Relaxed surfaces of Mo4AgSbB4 (I-42m)

Miller indices refer to the conventional cell with roughly a = 4.4 Å, c = 27.1 Å. A slab's termination, or an adsorbate's site, needn't be the most stable one. Unless it was free, the lattice is the bulk crystal's, which may come from another functional.

A (110) slab (6 Ag, 24 B, 24 Mo and 6 Sb atoms), relaxed in RPBE with the first 32 atoms held:
60
Lattice="6.2221 0 0 -3.1111 13.7525 0 0 0 22.3657" pbc="T T F"
B 3.111 0.774 5.438
B 1.575 1.505 5.996
B 4.647 1.505 5.996
B 0 2.405 6.086
Ag 0 5.346 6.077
Ag 3.111 8.302 6.093
B 0 11.185 6.112
B 3.111 11.229 6.127
Mo -1.474 12.843 6.105
Mo 1.474 12.843 6.105
Sb 0 8.398 6.227
Sb 3.111 5.295 6.252
Mo 1.499 3.297 7.538
Mo 4.723 3.297 7.538
Mo 0 0.813 7.59
Mo 3.111 0.933 7.636
Mo -1.578 10.376 7.572
Mo 1.578 10.376 7.572
B 0 12.115 7.632
B 3.111 12.17 7.618
B 1.556 1.654 9.151
B 4.666 1.654 9.151
B 0 2.618 9.151
B 3.111 2.657 9.151
Sb 0 5.395 9.151
Ag 3.111 5.471 9.151
Ag 0 8.281 9.151
Sb 3.111 8.357 9.151
B 0 11.096 9.151
B 3.111 11.135 9.151
Mo -1.548 12.876 9.151
Mo 1.548 12.876 9.151
Mo 0 0.875 10.696
Mo 3.111 0.898 10.706
Mo -1.558 10.385 10.703
Mo 1.558 10.385 10.703
B 0 12.111 10.683
B 3.111 12.107 10.69
Mo 1.555 3.352 10.761
Mo 4.667 3.352 10.761
B 3.111 11.12 12.214
B 0 11.171 12.203
B 1.559 1.545 12.306
B 4.663 1.545 12.306
B 0 2.581 12.263
B 3.111 2.571 12.322
Ag 0 5.506 12.315
Mo -1.565 12.884 12.265
Mo 1.565 12.884 12.265
Sb 3.111 5.335 12.441
Ag 3.111 8.238 12.416
Sb 0 8.373 12.382
Mo -1.543 10.453 13.611
Mo 1.543 10.453 13.611
Mo 0 0.824 13.728
Mo 1.485 3.288 13.677
Mo 4.738 3.288 13.677
B 3.111 12.105 13.743
Mo 3.111 0.846 13.753
B 0 12.105 13.75

A (110) slab (6 Ag, 24 B, 24 Mo and 6 Sb atoms), relaxed in RPBE with the first 28 atoms held:
60
Lattice="6.2221 0 0 -3.1111 13.7525 0 0 0 22.3657" pbc="T T F"
Mo 0 0.853 6.144
Mo 3.111 0.858 6.123
B 0 12.112 6.103
B 3.111 12.111 6.112
Mo 1.49 3.306 6.209
Mo 4.732 3.306 6.209
Mo -1.544 10.457 6.243
Mo 1.544 10.457 6.243
Sb 3.111 5.342 7.461
Ag 3.111 8.248 7.454
Sb 0 8.381 7.481
B 1.561 1.565 7.574
B 4.661 1.565 7.574
B 0 2.608 7.621
B 3.111 2.58 7.568
Ag 0 5.514 7.57
B 3.111 11.12 7.64
B 0 11.171 7.646
Mo -1.566 12.891 7.588
Mo 1.566 12.891 7.588
Mo 0 0.876 9.151
Mo 3.111 0.876 9.167
Mo 1.556 3.358 9.159
Mo 4.667 3.358 9.159
Mo -1.556 10.394 9.159
Mo 1.556 10.394 9.159
B 0 12.099 9.16
B 3.111 12.099 9.158
Sb 3.111 8.335 10.627
B 1.549 1.666 10.726
B 4.673 1.666 10.726
Sb 0 5.304 10.735
Ag 0 8.216 10.681
B 0 11.089 10.707
B 3.111 11.128 10.708
Mo -1.541 12.86 10.703
Mo 1.541 12.86 10.703
B 0 2.615 10.752
B 3.111 2.669 10.778
Ag 3.111 5.398 10.813
Mo 3.111 0.905 12.232
B 0 12.087 12.226
B 3.111 12.147 12.236
Mo 0 0.786 12.278
Mo -1.579 10.345 12.268
Mo 1.579 10.345 12.268
Mo 1.498 3.267 12.377
Mo 4.724 3.267 12.377
Sb 0 8.37 13.602
Sb 3.111 5.25 13.699
Ag 3.111 8.229 13.688
B 0 11.142 13.736
B 3.111 11.191 13.718
B 0 2.355 13.807
Ag 0 5.319 13.832
Mo -1.474 12.801 13.753
Mo 1.474 12.801 13.753
B 1.575 1.457 13.883
B 4.647 1.457 13.883
B 3.111 0.725 14.43

A (110) slab with H added as an adsorbate (6 Ag, 24 B, 1 H, 24 Mo and 6 Sb atoms), relaxed in RPBE with the first 32 atoms held:
61
Lattice="6.2221 0 0 -3.1111 13.7525 0 0 0 22.3657" pbc="T T F"
B 3.111 0.774 5.438
B 1.575 1.505 5.996
B 4.647 1.505 5.996
B 0 2.405 6.086
Ag 0 5.346 6.077
Ag 3.111 8.302 6.093
B 0 11.185 6.112
B 3.111 11.229 6.127
Mo -1.474 12.843 6.105
Mo 1.474 12.843 6.105
Sb 0 8.398 6.227
Sb 3.111 5.295 6.252
Mo 1.499 3.297 7.538
Mo 4.723 3.297 7.538
Mo 0 0.813 7.59
Mo 3.111 0.933 7.636
Mo -1.578 10.376 7.572
Mo 1.578 10.376 7.572
B 0 12.115 7.632
B 3.111 12.17 7.618
B 1.556 1.654 9.151
B 4.666 1.654 9.151
B 0 2.618 9.151
B 3.111 2.657 9.151
Sb 0 5.395 9.151
Ag 3.111 5.471 9.151
Ag 0 8.281 9.151
Sb 3.111 8.357 9.151
B 0 11.096 9.151
B 3.111 11.135 9.151
Mo -1.548 12.876 9.151
Mo 1.548 12.876 9.151
Mo 0 0.874 10.693
Mo 3.111 0.89 10.701
Mo -1.558 10.382 10.705
Mo 1.557 10.382 10.704
B 0 12.109 10.678
B 3.111 12.104 10.69
Mo 1.559 3.347 10.763
Mo 4.663 3.347 10.762
Ag -0.001 5.513 12.246
B 3.111 11.114 12.215
B 0 11.17 12.201
B 1.559 1.557 12.303
B 4.664 1.557 12.304
B 0 2.569 12.257
B 3.111 2.577 12.316
Mo -1.563 12.883 12.253
Mo 1.563 12.883 12.253
Ag 3.113 8.223 12.429
Sb -0.002 8.374 12.38
Sb 3.111 5.298 12.474
Mo -1.538 10.454 13.612
Mo 1.538 10.452 13.611
Mo 0 0.789 13.724
Mo 3.111 0.88 13.747
Mo 1.414 3.266 13.738
Mo 4.807 3.267 13.738
B 0 12.113 13.743
B 3.111 12.105 13.737
H 0 4.179 14.673

A (110) slab with H added as an adsorbate (6 Ag, 24 B, 1 H, 24 Mo and 6 Sb atoms), relaxed in RPBE with the first 32 atoms held:
61
Lattice="6.2221 0 0 -3.1111 13.7525 0 0 0 22.3657" pbc="T T F"
B 3.111 0.774 5.438
B 1.575 1.505 5.996
B 4.647 1.505 5.996
B 0 2.405 6.086
Ag 0 5.346 6.077
Ag 3.111 8.302 6.093
B 0 11.185 6.112
B 3.111 11.229 6.127
Mo -1.474 12.843 6.105
Mo 1.474 12.843 6.105
Sb 0 8.398 6.227
Sb 3.111 5.295 6.252
Mo 1.499 3.297 7.538
Mo 4.723 3.297 7.538
Mo 0 0.813 7.59
Mo 3.111 0.933 7.636
Mo -1.578 10.376 7.572
Mo 1.578 10.376 7.572
B 0 12.115 7.632
B 3.111 12.17 7.618
B 1.556 1.654 9.151
B 4.666 1.654 9.151
B 0 2.618 9.151
B 3.111 2.657 9.151
Sb 0 5.395 9.151
Ag 3.111 5.471 9.151
Ag 0 8.281 9.151
Sb 3.111 8.357 9.151
B 0 11.096 9.151
B 3.111 11.135 9.151
Mo -1.548 12.876 9.151
Mo 1.548 12.876 9.151
Mo 0 0.879 10.701
Mo 3.111 0.889 10.699
Mo -1.56 10.386 10.704
Mo 1.56 10.387 10.704
B 0 12.109 10.678
B 3.111 12.112 10.687
Mo 1.562 3.351 10.754
Mo 4.661 3.351 10.754
B 3.111 11.13 12.215
B 0 11.171 12.201
B 1.545 1.549 12.317
B 4.678 1.55 12.317
B 3.111 2.54 12.29
B 0 2.613 12.285
Mo -1.558 12.889 12.252
Mo 1.559 12.889 12.252
Sb 3.111 5.356 12.403
Ag -0.001 5.47 12.362
Ag 3.112 8.251 12.422
Sb 0 8.373 12.398
Mo -1.546 10.464 13.613
Mo 1.547 10.463 13.613
Mo 3.112 0.821 13.745
Mo 1.583 3.275 13.702
Mo 4.639 3.277 13.701
B 3.111 12.134 13.734
Mo 0.001 0.82 13.761
B 0 12.106 13.75
H -0.005 2.572 14.768

A (110) slab with H added as an adsorbate (6 Ag, 24 B, 1 H, 24 Mo and 6 Sb atoms), relaxed in RPBE with the first 28 atoms held:
61
Lattice="6.2221 0 0 -3.1111 13.7525 0 0 0 22.3657" pbc="T T F"
Mo 0 0.853 6.144
Mo 3.111 0.858 6.123
B 0 12.112 6.103
B 3.111 12.111 6.112
Mo 1.49 3.306 6.209
Mo 4.732 3.306 6.209
Mo -1.544 10.457 6.243
Mo 1.544 10.457 6.243
Sb 3.111 5.342 7.461
Ag 3.111 8.248 7.454
Sb 0 8.381 7.481
B 1.561 1.565 7.574
B 4.661 1.565 7.574
B 0 2.608 7.621
B 3.111 2.58 7.568
Ag 0 5.514 7.57
B 3.111 11.12 7.64
B 0 11.171 7.646
Mo -1.566 12.891 7.588
Mo 1.566 12.891 7.588
Mo 0 0.876 9.151
Mo 3.111 0.876 9.167
Mo 1.556 3.358 9.159
Mo 4.667 3.358 9.159
Mo -1.556 10.394 9.159
Mo 1.556 10.394 9.159
B 0 12.099 9.16
B 3.111 12.099 9.158
Sb 3.11 8.331 10.615
B 1.558 1.658 10.728
B 4.664 1.659 10.728
B 0 2.618 10.743
Sb 0.001 5.324 10.703
Ag -0.001 8.22 10.685
B 0 11.084 10.708
B 3.111 11.128 10.704
Mo -1.536 12.86 10.706
Mo 1.536 12.861 10.706
B 3.111 2.657 10.785
Ag 3.111 5.395 10.807
Mo 0 0.788 12.242
B 0 12.092 12.223
B 3.111 12.145 12.223
Mo 3.111 0.923 12.3
Mo -1.58 10.344 12.265
Mo 1.579 10.343 12.266
Mo 1.495 3.28 12.36
Mo 4.727 3.28 12.36
Sb 0.002 8.391 13.618
Sb 3.112 5.256 13.694
Ag 3.111 8.213 13.67
B -0.001 11.148 13.723
B 3.111 11.202 13.711
Mo -1.493 12.802 13.732
Mo 1.493 12.802 13.733
B 1.539 1.498 13.826
B 4.683 1.498 13.826
B 0 2.36 13.817
Ag 0.004 5.36 13.79
B 3.111 0.832 14.562
H 3.112 1.187 15.719
